Relaxed crystal structures

Na3Y3(BO3)4 (P63mc), relaxed in r2SCAN+rVV10:
{"group": "P6_3mc", "cell": {"a": 10.171, "c": 6.635}, "sites": [["Na", "6c", 0.1771, 0.8229, 0], ["Y", "6c", 0.4766, 0.5234, 0.3148], ["B", "2b", "1/3", "2/3", 0.986], ["B", "6c", 0.2015, 0.7985, 0.5351], ["O", "6c", 0.2297, 0.7703, 0.3405], ["O", "6c", 0.4118, 0.5882, 0.9882], ["O", "12d", 0.0689, 0.3786, 0.622]]}

LuYO2(O2) (Cm), relaxed in r2SCAN+rVV10:
{"group": "Cm", "cell": {"a": 6.749, "b": 3.643, "c": 6.078, "beta": 96.11}, "sites": [["Lu", "2a", 0, 0, 0], ["Y", "2a", 0.3639, 0, 0.4575], ["O", "2a", 0.0349, 0, 0.3699], ["O", "2a", 0.3271, 0, 0.0769], ["O", "2a", 0.5875, 0, 0.7854], ["O", "2a", 0.7745, 0, 0.6811]]}

LuYO2(O2) (P3m1), relaxed in r2SCAN+rVV10:
{"group": "P3m1", "cell": {"a": 3.645, "c": 6.83}, "sites": [["Lu", "1c", "2/3", "1/3", 0.734], ["Y", "1b", "1/3", "2/3", 0.3119], ["O", "1c", "2/3", "1/3", 0.4086], ["O", "1b", "1/3", "2/3", 0.65], ["O", "1a", 0, 0, 0.132], ["O", "1a", 0, 0, 0.915]]}
